Relaxed structures from a DFT study of these cases:
- bis(ethylcyclopentadienyl)ruthenium adsorbed on a full inhibitor layer of pivalic acid (bound by tBuCOOH → C5H9O2* + ½ H2; 3.9 per nm²) on bare TiN(100)
- the reaction Ru(EtCp)2 → C14H17Ru* + H* (by C-H scission, on the surface's metal atoms; Ru(EtCp)2 = bis(ethylcyclopentadienyl)ruthenium) at a full inhibitor layer of pivalic acid (bound by tBuCOOH → C5H9O2* + ½ H2; 3.9 per nm²) on bare TiN(100)
- the reaction [C5H9O2]* + Ru(EtCp)2 → EtCp* + [C5H9O2]Ru(EtCp)* (Ru(EtCp)2 = bis(ethylcyclopentadienyl)ruthenium) at a full inhibitor layer of pivalic acid (bound by tBuCOOH → C5H9O2* + ½ H2; 3.9 per nm²) on bare TiN(100)
- bis(ethylcyclopentadienyl)ruthenium adsorbed on a full inhibitor layer of pivalic acid (bound by tBuCOOH → C5H9O2* + ½ H2; 3.9 per nm²), less one molecule per cell, on bare TiN(100)
- the reaction [C5H9O2]* + Ru(EtCp)2 → EtCp* + [C5H9O2]Ru(EtCp)* (Ru(EtCp)2 = bis(ethylcyclopentadienyl)ruthenium) at a full inhibitor layer of pivalic acid (bound by tBuCOOH → C5H9O2* + ½ H2; 3.9 per nm²), less one molecule per cell, on bare TiN(100)

They can include metastable forms and reference structures, such as a clean host or a free molecule. Learned potentials proposed many of the starting structures, and made any amorphous part.

A slab (C49H81N80O14RuTi80), relaxed in r2SCAN+rVV10 with the first 80 atoms held:
305
Lattice="13.3585 0 0 0 13.3585 0 0 0 30" pbc="T T F"
N 0 0 6
N 6.679 0 6
Ti 4.676 0.668 6
Ti 11.355 0.668 6
N 2.672 1.336 6
N 9.351 1.336 6
Ti 0.668 2.004 6
Ti 7.347 2.004 6
N 5.343 2.672 6
N 12.023 2.672 6
Ti 3.34 3.34 6
Ti 10.019 3.34 6
N 1.336 4.008 6
N 8.015 4.008 6
Ti 6.011 4.676 6
Ti 12.691 4.676 6
N 4.008 5.343 6
N 10.687 5.343 6
Ti 2.004 6.011 6
Ti 8.683 6.011 6
N 0 6.679 6
N 6.679 6.679 6
Ti 4.676 7.347 6
Ti 11.355 7.347 6
N 2.672 8.015 6
N 9.351 8.015 6
Ti 0.668 8.683 6
Ti 7.347 8.683 6
N 5.343 9.351 6
N 12.023 9.351 6
Ti 3.34 10.019 6
Ti 10.019 10.019 6
N 1.336 10.687 6
N 8.015 10.687 6
Ti 6.011 11.355 6
Ti 12.691 11.355 6
N 4.008 12.023 6
N 10.687 12.023 6
Ti 2.004 12.691 6
Ti 8.683 12.691 6
Ti 0 0 8.112
Ti 6.679 0 8.112
N 4.676 0.668 8.112
N 11.355 0.668 8.112
Ti 2.672 1.336 8.112
Ti 9.351 1.336 8.112
N 0.668 2.004 8.112
N 7.347 2.004 8.112
Ti 5.343 2.672 8.112
Ti 12.023 2.672 8.112
N 3.34 3.34 8.112
N 10.019 3.34 8.112
Ti 1.336 4.008 8.112
Ti 8.015 4.008 8.112
N 6.011 4.676 8.112
N 12.691 4.676 8.112
Ti 4.008 5.343 8.112
Ti 10.687 5.343 8.112
N 2.004 6.011 8.112
N 8.683 6.011 8.112
Ti 0 6.679 8.112
Ti 6.679 6.679 8.112
N 4.676 7.347 8.112
N 11.355 7.347 8.112
Ti 2.672 8.015 8.112
Ti 9.351 8.015 8.112
N 0.668 8.683 8.112
N 7.347 8.683 8.112
Ti 5.343 9.351 8.112
Ti 12.023 9.351 8.112
N 3.34 10.019 8.112
N 10.019 10.019 8.112
Ti 1.336 10.687 8.112
Ti 8.015 10.687 8.112
N 6.011 11.355 8.112
N 12.691 11.355 8.112
Ti 4.008 12.023 8.112
Ti 10.687 12.023 8.112
N 2.004 12.691 8.112
N 8.683 12.691 8.112
N 13.355 0.004 10.236
Ti 11.331 0.649 10.217
Ti 4.684 0.686 10.238
N 9.343 1.338 10.25
Ti 0.694 2.025 10.226
N 12.018 2.673 10.235
Ti 3.334 3.322 10.223
Ti 9.993 3.354 10.226
Ti 6.031 4.649 10.239
Ti 12.678 4.694 10.223
N 4.01 5.339 10.232
Ti 1.978 5.999 10.222
Ti 8.679 5.999 10.228
N 6.686 6.674 10.247
Ti 11.377 7.347 10.244
Ti 4.699 7.355 10.203
N 2.67 8.009 10.219
N 9.362 8.02 10.244
Ti 0.648 8.689 10.226
Ti 7.346 8.691 10.205
N 5.341 9.357 10.243
Ti 3.329 10.017 10.22
Ti 10.044 10.045 10.241
N 8.026 10.685 10.239
Ti 12.693 11.335 10.237
Ti 6.024 11.351 10.218
N 4.011 12.027 10.239
Ti 2.001 12.695 10.222
Ti 8.677 12.689 10.216
N 6.677 -0.001 10.276
N 2.675 1.331 10.252
Ti 7.344 1.998 10.254
N 5.345 2.669 10.275
N 1.33 4.011 10.26
N 8.011 4.002 10.272
N 10.682 5.349 10.271
N 13.357 6.682 10.251
N 12.021 9.35 10.279
N 1.336 10.688 10.255
N 10.69 12.024 10.268
Ti 0.014 0.005 12.219
Ti 12.025 2.668 12.209
Ti 4.015 5.33 12.211
Ti 2.677 8.022 12.214
Ti 9.377 8.034 12.228
Ti 3.99 12.02 12.224
N 8.684 12.681 12.249
N 4.684 0.631 12.326
N 11.38 0.689 12.287
Ti 9.329 1.342 12.345
N 10.028 3.323 12.312
N 3.321 3.372 12.295
N 12.66 4.66 12.315
N 2.032 6.014 12.284
N 8.674 6.05 12.306
Ti 6.695 6.697 12.33
N 4.651 7.331 12.256
N 0.689 8.659 12.296
N 7.377 8.694 12.267
Ti 5.348 9.372 12.33
N 3.341 10.019 12.34
Ti 8.025 10.666 12.341
N 5.985 11.335 12.3
N 12.692 11.387 12.333
Ti 2.651 1.358 12.364
N 0.654 2.01 12.365
N 7.338 1.994 12.392
Ti 5.337 2.645 12.405
Ti 1.325 4.028 12.382
Ti 8.011 4.011 12.406
N 6.003 4.676 12.354
Ti 10.663 5.338 12.405
Ti 13.352 6.666 12.36
N 11.356 7.352 12.379
Ti 12.061 9.367 12.426
N 10.036 10.023 12.383
Ti 1.347 10.681 12.374
Ti 10.681 12.042 12.391
N 2.002 12.692 12.359
Ti 6.689 13.307 12.412
H 2.58 7.25 14.217
O 9.477 1.084 14.336
O 7.891 10.848 14.314
O 2.89 1.523 14.365
O 4.914 2.493 14.445
O 8.273 4.309 14.431
O 0.187 6.379 14.365
O 6.418 7.021 14.353
O 5.394 9.006 14.364
O 1.167 10.471 14.401
O 1.152 4.36 14.471
O 10.284 5.289 14.484
O 12.494 9.532 14.512
O 10.619 12.519 14.472
O 6.909 12.85 14.498
H 5.002 5.312 14.605
C 5.458 7.782 14.673
H 3.115 8.891 14.802
C 10.273 0.294 14.917
H 12.762 0.42 14.919
H 12.308 2.129 14.91
C 3.926 1.916 14.981
C 9.161 4.996 15.009
H 3.271 5.325 15.037
C 0.605 5.373 15.003
C 3.002 7.835 15.046
C 0.156 10.046 15.046
C 7.425 11.806 14.997
C 4.265 5.663 15.333
H 8.325 7.495 15.391
C 12.368 1.232 15.534
C 4.316 7.196 15.503
H 5.078 13.103 15.734
H 10.298 2.92 15.812
H 2.233 7.755 15.807
H 3.33 12.877 15.886
H 9.979 7.423 16.031
C 10.986 0.884 16.13
H 6.681 5.544 16.063
H 13.169 12.395 16.083
C 8.943 7.129 16.212
H 13.086 1.43 16.326
H 12.186 3.892 16.254
H 4.515 5.137 16.254
H 11.885 6.503 16.294
H 1.507 12.018 16.336
C 4.207 13.339 16.344
C 4.002 1.501 16.444
C 8.819 5.602 16.384
H 8.82 9.861 16.355
H 9.673 11.39 16.393
C 0.364 5.385 16.52
H 13.297 7.486 16.524
H 6.508 9.692 16.471
C 7.519 11.593 16.509
H 1.856 1.314 16.63
H 6.091 2.066 16.61
C 10.302 2.161 16.592
C 0.192 10.315 16.565
H 11.388 10.375 16.627
H 5.388 11.045 16.632
H 0.405 3.25 16.712
C 0.497 11.814 16.684
C 7.407 5.205 16.791
C 12.822 6.565 16.842
C 8.825 10.852 16.803
H 8.179 0.27 16.853
H 9.265 1.975 16.875
H 7.327 4.12 16.871
C 13.063 4.062 16.873
H 2.302 9.863 16.858
C 6.368 10.669 16.928
H 2.386 4.747 17.022
C 4.618 7.619 16.954
H 8.604 7.616 17.131
H 4.537 8.701 17.062
H 11.389 12.311 17.075
H 6.493 0.002 17.239
C 2.689 1.751 17.179
C 5.158 2.191 17.157
H 4.968 3.262 17.247
H 10.792 5.118 17.198
H 5.625 7.317 17.248
C 12.211 9.964 17.205
H 2.5 2.814 17.316
C 1.654 5.487 17.333
H 2.106 6.472 17.254
H 12.055 8.889 17.251
C 1.339 9.627 17.312
H 4.344 12.917 17.341
C 7.476 12.909 17.272
C 11.096 13.317 17.338
H 1.229 8.548 17.39
H 10.83 2.548 17.462
C 9.758 5.163 17.511
H 3.914 7.147 17.64
H 0.404 12.131 17.725
H 7.178 5.639 17.769
H 12.756 4.065 17.922
H 9.465 4.19 17.901
H 12.619 6.612 17.915
H 8.956 10.753 17.885
H 10.143 13.269 17.864
H 11.842 0.363 18.027
H 6.376 10.562 18.015
H 2.736 1.287 18.169
H 5.275 1.782 18.164
H 12.169 10.36 18.223
H 9.683 5.887 18.327
H 1.343 10.02 18.332
H 7.731 12.732 18.32
H 1.416 5.314 18.386
H 2.817 11.945 18.959
H 3.365 9.312 19.245
C 3.667 11.522 19.474
C 3.958 10.131 19.622
H 6.483 8.433 19.736
H 0.706 11.238 20.055
C 4.717 12.255 20.108
H 4.797 13.331 20.166
C 5.186 9.992 20.343
H 12.506 11.998 20.412
C 5.89 8.702 20.621
C 5.65 11.314 20.641
H 5.141 7.913 20.733
C 13.335 11.434 20.842
H 12.942 10.472 21.177
H 6.556 11.56 21.176
Ru 3.707 11.019 21.592
H 0.93 13.196 21.636
H 7.62 9.448 21.701
C 6.8 8.742 21.842
H 7.238 7.762 22.035
C 0.627 12.204 21.983
H 1.426 9.339 22.31
C 1.82 11.53 22.584
H 6.241 9.051 22.727
C 2.059 10.122 22.698
H 13.244 12.372 22.775
C 2.902 12.194 23.244
H 3.01 13.265 23.338
C 3.275 9.925 23.423
H 3.709 8.972 23.683
C 3.798 11.21 23.761
H 4.702 11.403 24.317

A slab (C49H81N80O14RuTi80), relaxed in r2SCAN+rVV10 with the first 80 atoms held:
305
Lattice="13.3585 0 0 0 13.3585 0 0 0 30" pbc="T T F"
N 0 0 6
N 6.679 0 6
Ti 4.676 0.668 6
Ti 11.355 0.668 6
N 2.672 1.336 6
N 9.351 1.336 6
Ti 0.668 2.004 6
Ti 7.347 2.004 6
N 5.343 2.672 6
N 12.023 2.672 6
Ti 3.34 3.34 6
Ti 10.019 3.34 6
N 1.336 4.008 6
N 8.015 4.008 6
Ti 6.011 4.676 6
Ti 12.691 4.676 6
N 4.008 5.343 6
N 10.687 5.343 6
Ti 2.004 6.011 6
Ti 8.683 6.011 6
N 0 6.679 6
N 6.679 6.679 6
Ti 4.676 7.347 6
Ti 11.355 7.347 6
N 2.672 8.015 6
N 9.351 8.015 6
Ti 0.668 8.683 6
Ti 7.347 8.683 6
N 5.343 9.351 6
N 12.023 9.351 6
Ti 3.34 10.019 6
Ti 10.019 10.019 6
N 1.336 10.687 6
N 8.015 10.687 6
Ti 6.011 11.355 6
Ti 12.691 11.355 6
N 4.008 12.023 6
N 10.687 12.023 6
Ti 2.004 12.691 6
Ti 8.683 12.691 6
Ti 0 0 8.112
Ti 6.679 0 8.112
N 4.676 0.668 8.112
N 11.355 0.668 8.112
Ti 2.672 1.336 8.112
Ti 9.351 1.336 8.112
N 0.668 2.004 8.112
N 7.347 2.004 8.112
Ti 5.343 2.672 8.112
Ti 12.023 2.672 8.112
N 3.34 3.34 8.112
N 10.019 3.34 8.112
Ti 1.336 4.008 8.112
Ti 8.015 4.008 8.112
N 6.011 4.676 8.112
N 12.691 4.676 8.112
Ti 4.008 5.343 8.112
Ti 10.687 5.343 8.112
N 2.004 6.011 8.112
N 8.683 6.011 8.112
Ti 0 6.679 8.112
Ti 6.679 6.679 8.112
N 4.676 7.347 8.112
N 11.355 7.347 8.112
Ti 2.672 8.015 8.112
Ti 9.351 8.015 8.112
N 0.668 8.683 8.112
N 7.347 8.683 8.112
Ti 5.343 9.351 8.112
Ti 12.023 9.351 8.112
N 3.34 10.019 8.112
N 10.019 10.019 8.112
Ti 1.336 10.687 8.112
Ti 8.015 10.687 8.112
N 6.011 11.355 8.112
N 12.691 11.355 8.112
Ti 4.008 12.023 8.112
Ti 10.687 12.023 8.112
N 2.004 12.691 8.112
N 8.683 12.691 8.112
N 13.355 0.004 10.236
Ti 11.331 0.649 10.218
Ti 4.684 0.686 10.238
Ti 0.694 2.025 10.227
N 12.018 2.672 10.235
Ti 3.334 3.322 10.223
Ti 9.993 3.354 10.225
Ti 6.03 4.65 10.238
Ti 12.677 4.694 10.223
N 4.01 5.339 10.232
Ti 1.979 5.999 10.222
Ti 8.679 5.998 10.228
N 6.686 6.674 10.247
Ti 11.376 7.347 10.244
Ti 4.699 7.354 10.204
N 2.67 8.01 10.218
N 9.362 8.02 10.244
Ti 0.648 8.689 10.226
Ti 7.346 8.691 10.205
N 5.341 9.357 10.243
Ti 3.328 10.017 10.22
Ti 10.044 10.045 10.241
N 8.026 10.685 10.239
Ti 12.694 11.335 10.237
Ti 6.024 11.351 10.218
N 4.011 12.027 10.239
Ti 2.002 12.695 10.223
Ti 8.677 12.689 10.217
N 6.677 -0.001 10.276
N 2.675 1.331 10.252
N 9.344 1.338 10.251
Ti 7.345 1.998 10.253
N 5.345 2.669 10.275
N 1.33 4.011 10.26
N 8.011 4.002 10.272
N 10.682 5.349 10.272
N -0.001 6.682 10.251
N 12.021 9.35 10.278
N 1.336 10.688 10.256
N 10.691 12.024 10.268
Ti 0.015 0.005 12.22
Ti 12.026 2.668 12.209
Ti 4.015 5.329 12.215
Ti 2.677 8.023 12.214
Ti 9.377 8.034 12.228
Ti 3.989 12.02 12.224
N 8.684 12.68 12.249
N 4.684 0.632 12.326
N 11.381 0.689 12.286
Ti 9.329 1.342 12.347
N 10.028 3.322 12.312
N 3.32 3.373 12.294
N 12.66 4.66 12.314
N 2.032 6.013 12.284
N 8.674 6.049 12.306
Ti 6.697 6.698 12.328
N 4.652 7.331 12.256
N 0.689 8.659 12.297
N 7.377 8.695 12.267
Ti 5.349 9.373 12.33
N 3.341 10.019 12.341
Ti 8.024 10.666 12.342
N 5.985 11.335 12.3
N 12.692 11.386 12.334
Ti 2.651 1.36 12.365
N 0.655 2.01 12.365
N 7.339 1.993 12.393
Ti 5.339 2.644 12.402
Ti 1.324 4.028 12.382
Ti 8.011 4.011 12.406
N 6.005 4.676 12.352
Ti 10.661 5.338 12.406
Ti 13.351 6.665 12.358
N 11.355 7.351 12.379
Ti 12.062 9.366 12.426
N 10.036 10.022 12.382
Ti 1.346 10.68 12.377
Ti 10.681 12.04 12.39
N 2.002 12.692 12.36
Ti 6.689 13.306 12.412
H 2.557 7.259 14.206
O 9.483 1.081 14.337
O 7.89 10.848 14.316
O 2.892 1.531 14.367
O 4.915 2.504 14.439
O 8.269 4.305 14.431
O 0.186 6.379 14.364
O 6.423 7.02 14.351
O 5.398 9.005 14.365
O 1.163 10.466 14.406
O 1.145 4.358 14.471
O 10.279 5.288 14.487
O 12.492 9.524 14.514
O 10.621 12.514 14.47
O 6.908 12.849 14.496
H 5.002 5.305 14.571
C 5.456 7.777 14.66
H 3.117 8.893 14.789
C 10.281 0.29 14.915
H 12.774 0.401 14.922
H 12.326 2.112 14.901
C 3.928 1.93 14.979
C 9.157 4.992 15.011
H 3.259 5.323 14.965
C 0.598 5.37 15.002
C 2.996 7.838 15.031
C 7.423 11.806 14.997
C 0.154 10.035 15.051
C 4.249 5.654 15.284
H 8.324 7.494 15.414
C 12.382 1.218 15.53
C 4.307 7.184 15.473
H 5.085 13.132 15.723
H 10.313 2.914 15.817
H 2.234 7.763 15.8
H 3.341 12.894 15.909
H 9.978 7.413 16.048
C 10.999 0.876 16.127
H 6.674 5.547 16.06
H 13.216 12.39 16.102
H 4.477 5.115 16.204
C 8.943 7.119 16.23
C 4.224 0.006 16.348
H 13.1 1.419 16.322
H 12.195 3.867 16.258
H 11.849 6.456 16.282
C 4.01 1.525 16.444
C 8.812 5.592 16.389
H 8.8 9.852 16.371
H 9.666 11.375 16.388
H 1.541 11.97 16.36
C 0.35 5.382 16.518
H 13.237 7.474 16.502
H 6.496 9.7 16.511
C 7.516 11.598 16.511
H 6.099 2.096 16.597
C 10.318 2.152 16.594
C 0.188 10.296 16.573
H 11.382 10.377 16.612
H 5.381 11.062 16.619
H 1.868 1.316 16.654
H 0.423 3.246 16.715
C 0.524 11.788 16.703
H 8.205 0.267 16.843
C 7.396 5.2 16.788
C 12.784 6.546 16.83
C 8.816 10.848 16.808
H 9.281 1.966 16.878
H 7.31 4.115 16.861
C 13.07 4.05 16.875
C 4.618 7.586 16.928
H 2.284 9.794 16.892
C 6.355 10.69 16.939
H 2.385 4.783 17.023
H 4.543 8.667 17.048
C 5.168 2.22 17.148
H 11.405 12.3 17.056
H 6.513 0.03 17.222
C 2.702 1.772 17.187
H 4.976 3.291 17.24
H 10.777 5.083 17.213
H 5.625 7.276 17.211
H 8.607 7.6 17.154
C 12.196 9.966 17.201
H 2.503 2.836 17.308
C 1.637 5.51 17.332
H 2.071 6.503 17.253
H 12.031 8.893 17.259
C 1.309 9.576 17.33
C 7.488 12.921 17.263
H 4.385 12.951 17.343
C 11.114 13.304 17.329
H 1.172 8.499 17.387
H 10.846 2.536 17.466
C 9.741 5.136 17.518
H 3.916 7.109 17.612
H 0.434 12.1 17.746
H 7.168 5.628 17.769
H 12.764 4.052 17.925
H 9.437 4.163 17.899
H 12.58 6.599 17.903
H 8.952 10.759 17.89
H 10.163 13.252 17.86
H 11.863 0.344 18.018
H 6.346 10.61 18.03
H 2.763 1.326 18.183
H 5.293 1.813 18.155
H 12.148 10.373 18.215
H 9.666 5.854 18.339
H 7.735 12.749 18.315
H 1.402 5.334 18.385
H 1.307 9.953 18.357
H 2.901 11.627 18.538
H 6.592 8.194 19.227
H 3.54 9.098 19.232
C 3.655 11.335 19.253
C 3.996 9.998 19.617
H 1.42 13.247 19.719
H 4.502 13.298 19.924
C 4.503 12.22 19.985
H 0.298 1.198 20.125
H 7.675 9.26 20.118
C 6.953 8.448 20.226
H 13.146 12.877 20.277
C 0.633 0.199 20.409
H 7.475 7.579 20.631
C 5.055 10.044 20.578
C 5.365 11.424 20.8
C 5.79 8.867 21.132
H 5.095 8.031 21.25
H 0.389 10.726 21.183
Ru 3.289 11.063 21.379
H 6.131 11.794 21.466
C 1.146 0.178 21.843
C 1.176 10.916 21.896
H 1.944 0.917 21.962
H 6.165 9.108 22.13
C 1.662 12.205 22.289
H 0.34 0.488 22.521
H 1.757 8.852 22.542
C 1.903 9.918 22.616
C 2.692 11.987 23.259
C 2.84 10.581 23.461
H 3.251 12.763 23.76
H 3.53 10.105 24.141

A slab (C44H72N80O12RuTi80), relaxed in r2SCAN+rVV10 with the first 80 atoms held:
289
Lattice="13.3585 0 0 0 13.3585 0 0 0 30" pbc="T T F"
N 0 0 6
N 6.679 0 6
Ti 4.676 0.668 6
Ti 11.355 0.668 6
N 2.672 1.336 6
N 9.351 1.336 6
Ti 0.668 2.004 6
Ti 7.347 2.004 6
N 5.343 2.672 6
N 12.023 2.672 6
Ti 3.34 3.34 6
Ti 10.019 3.34 6
N 1.336 4.008 6
N 8.015 4.008 6
Ti 6.011 4.676 6
Ti 12.691 4.676 6
N 4.008 5.343 6
N 10.687 5.343 6
Ti 2.004 6.011 6
Ti 8.683 6.011 6
N 0 6.679 6
N 6.679 6.679 6
Ti 4.676 7.347 6
Ti 11.355 7.347 6
N 2.672 8.015 6
N 9.351 8.015 6
Ti 0.668 8.683 6
Ti 7.347 8.683 6
N 5.343 9.351 6
N 12.023 9.351 6
Ti 3.34 10.019 6
Ti 10.019 10.019 6
N 1.336 10.687 6
N 8.015 10.687 6
Ti 6.011 11.355 6
Ti 12.691 11.355 6
N 4.008 12.023 6
N 10.687 12.023 6
Ti 2.004 12.691 6
Ti 8.683 12.691 6
Ti 0 0 8.112
Ti 6.679 0 8.112
N 4.676 0.668 8.112
N 11.355 0.668 8.112
Ti 2.672 1.336 8.112
Ti 9.351 1.336 8.112
N 0.668 2.004 8.112
N 7.347 2.004 8.112
Ti 5.343 2.672 8.112
Ti 12.023 2.672 8.112
N 3.34 3.34 8.112
N 10.019 3.34 8.112
Ti 1.336 4.008 8.112
Ti 8.015 4.008 8.112
N 6.011 4.676 8.112
N 12.691 4.676 8.112
Ti 4.008 5.343 8.112
Ti 10.687 5.343 8.112
N 2.004 6.011 8.112
N 8.683 6.011 8.112
Ti 0 6.679 8.112
Ti 6.679 6.679 8.112
N 4.676 7.347 8.112
N 11.355 7.347 8.112
Ti 2.672 8.015 8.112
Ti 9.351 8.015 8.112
N 0.668 8.683 8.112
N 7.347 8.683 8.112
Ti 5.343 9.351 8.112
Ti 12.023 9.351 8.112
N 3.34 10.019 8.112
N 10.019 10.019 8.112
Ti 1.336 10.687 8.112
Ti 8.015 10.687 8.112
N 6.011 11.355 8.112
N 12.691 11.355 8.112
Ti 4.008 12.023 8.112
Ti 10.687 12.023 8.112
N 2.004 12.691 8.112
N 8.683 12.691 8.112
N 0 0 10.229
Ti 4.687 0.679 10.235
Ti 11.337 0.662 10.217
Ti 0.693 2.004 10.219
N 12.021 2.67 10.229
Ti 3.359 3.312 10.216
Ti 9.999 3.349 10.227
N 1.337 4.009 10.234
Ti 6.028 4.662 10.247
Ti 12.664 4.68 10.219
N 4.014 5.339 10.237
Ti 2.001 6.009 10.222
Ti 8.673 5.996 10.234
N 13.357 6.684 10.237
Ti 11.355 7.35 10.222
Ti 4.703 7.354 10.204
N 2.669 8.013 10.231
N 9.349 8.02 10.243
Ti 0.649 8.708 10.214
Ti 7.337 8.689 10.221
Ti 3.334 10.014 10.227
Ti 10.029 10.045 10.232
Ti 6.022 11.345 10.226
Ti 12.693 11.341 10.218
N 4.012 12.021 10.244
Ti 2.006 12.686 10.231
Ti 8.674 12.694 10.22
N 6.679 -0.001 10.27
N 2.68 1.326 10.252
N 9.345 1.34 10.266
Ti 7.347 2.005 10.258
N 5.353 2.67 10.276
N 8.012 4.003 10.277
N 10.679 5.348 10.255
N 6.684 6.676 10.263
N 5.339 9.354 10.252
N 12.014 9.352 10.252
N 1.337 10.69 10.264
N 8.02 10.687 10.252
N 10.688 12.028 10.258
Ti 0.025 0.003 12.213
Ti 12.037 2.684 12.222
Ti 1.335 4.014 12.217
Ti 4.001 5.341 12.221
Ti 13.351 6.673 12.226
Ti 2.663 8.013 12.21
Ti 9.361 8.031 12.227
Ti 3.987 12.006 12.232
N 4.688 0.632 12.317
N 11.399 0.692 12.262
N 10.039 3.324 12.295
N 3.322 3.367 12.3
N 8.67 6.05 12.314
N 4.642 7.331 12.271
N 0.678 8.654 12.305
N 7.367 8.695 12.309
N 5.981 11.33 12.304
N 12.688 11.383 12.29
N 8.692 12.694 12.258
Ti 2.677 1.34 12.367
Ti 9.346 1.338 12.372
N 0.675 2.01 12.351
N 7.351 1.996 12.403
Ti 5.342 2.657 12.407
Ti 8.022 4.018 12.408
N 6.001 4.678 12.374
N 12.697 4.676 12.375
Ti 10.689 5.346 12.367
N 2.001 6.011 12.382
Ti 6.678 6.694 12.372
N 11.356 7.35 12.353
Ti 5.348 9.347 12.355
Ti 12.024 9.363 12.367
N 3.325 10.007 12.361
N 10.023 10.027 12.369
Ti 1.317 10.673 12.39
Ti 8.017 10.682 12.363
Ti 10.689 12.026 12.362
N 2.003 12.684 12.376
Ti 6.682 13.334 12.396
O 9.73 1.11 14.412
O 2.943 1.495 14.382
H 12.773 2.301 14.435
O 8.39 4.245 14.437
O 10.399 5.242 14.39
O 6.351 6.959 14.424
O 5.34 8.96 14.391
O 12.306 9.49 14.383
O 7.895 10.968 14.363
O 10.769 12.489 14.407
O 6.859 12.956 14.425
O 4.926 2.546 14.462
O 0.97 10.46 14.46
H 0.16 0.106 14.753
C 10.659 0.334 14.78
H 3.196 6.483 14.82
C 5.556 7.824 14.898
C 3.901 2.05 15.005
H 11.197 2.921 15.049
C 9.359 4.829 14.991
C 13.325 9.912 15.004
C 7.423 11.967 14.977
C 12.081 2.333 15.289
H 4.531 5.391 15.279
C 3.882 6.201 15.627
C 12.981 0.044 15.71
C 11.726 0.908 15.727
H 3.152 8.856 15.68
H 8.132 6.95 15.944
H 12.749 12.357 15.885
H 12.633 2.85 16.079
H 9.873 7.214 16.138
C 4.709 7.408 16.103
H 12.746 7.568 16.114
H 1.145 7.798 16.124
H 1.572 2.28 16.393
H 2.407 3.837 16.395
H 2.812 0.136 16.54
H 0.326 0.389 16.471
C 3.732 2.107 16.522
C 9.272 5.156 16.481
H 3.274 5.829 16.455
C 9.008 6.675 16.532
C 3.772 8.53 16.517
C 13.337 9.62 16.506
H 9.662 11.631 16.471
C 7.512 11.928 16.499
H 8.318 0.575 16.646
H 7.217 4.472 16.588
H 11.417 5.367 16.649
C 0.21 8.099 16.601
H 11.179 9.369 16.63
H 6.349 10.111 16.601
H 8.744 10.143 16.597
H 5.356 11.568 16.615
H 2.019 10.361 16.724
H 4.552 0.117 16.847
H 6.577 0.499 16.792
C 2.413 2.828 16.815
H 5.85 2.421 16.911
H 4.895 3.895 16.914
H 4.32 9.4 16.876
C 8.778 11.183 16.921
C 3.629 0.665 17.034
H 6.264 6.189 17.001
H 11.731 10.989 17.046
C 6.289 11.133 16.976
C 11.134 0.936 17.143
H 8.39 3.289 17.125
C 8.151 4.356 17.131
C 11.972 9.929 17.123
C 7.498 13.346 17.058
H 10.244 1.566 17.182
C 4.887 2.841 17.193
H 10.808 3.814 17.244
C 10.599 4.883 17.182
C 1.066 10.396 17.245
C 5.586 6.989 17.282
H 3.117 8.188 17.321
H 0.093 5.317 17.391
H 0.788 11.445 17.356
H 10.859 13.293 17.481
H 8.847 6.984 17.569
H 0.243 7.797 17.651
H 6.175 7.83 17.656
H 11.877 1.337 17.836
H 2.275 2.917 17.894
H 8.878 11.209 18.01
H 3.448 0.67 18.112
H 4.95 6.629 18.096
H 6.263 11.11 18.069
H 7.587 13.322 18.147
H 8.01 4.672 18.168
H 10.572 5.278 18.2
H 11.988 9.667 18.184
H 1.2 9.977 18.246
H 4.778 2.778 18.279
C 0.527 5.067 18.346
H 2.185 6.555 18.54
H 12.642 3.34 19.039
C 1.643 5.719 18.954
H 11.203 7.632 19.055
C 0.105 4.018 19.216
C 11.629 7.357 20.008
C 1.918 5.083 20.206
Ru 13.253 5.92 20.244
H 3.802 7.194 20.177
H 13.279 8.848 20.286
C 0.963 4.026 20.359
H 10.372 5.616 20.628
C 12.73 7.996 20.657
C 11.19 6.287 20.844
H 3.913 4.786 20.856
C 3.045 5.396 21.139
H 0.914 3.348 21.199
C 3.446 6.865 21.156
H 2.594 7.492 21.425
H 4.25 7.042 21.873
C 12.966 7.315 21.89
C 12.017 6.249 22.013
H 11.844 3.483 22.065
H 2.763 5.074 22.146
H 10.241 4.085 22.485
H 0.361 7.564 22.622
C 11.265 3.979 22.847
C 11.877 5.332 23.187
H 12.864 5.194 23.638
H 11.239 3.331 23.724
H 11.26 5.827 23.948
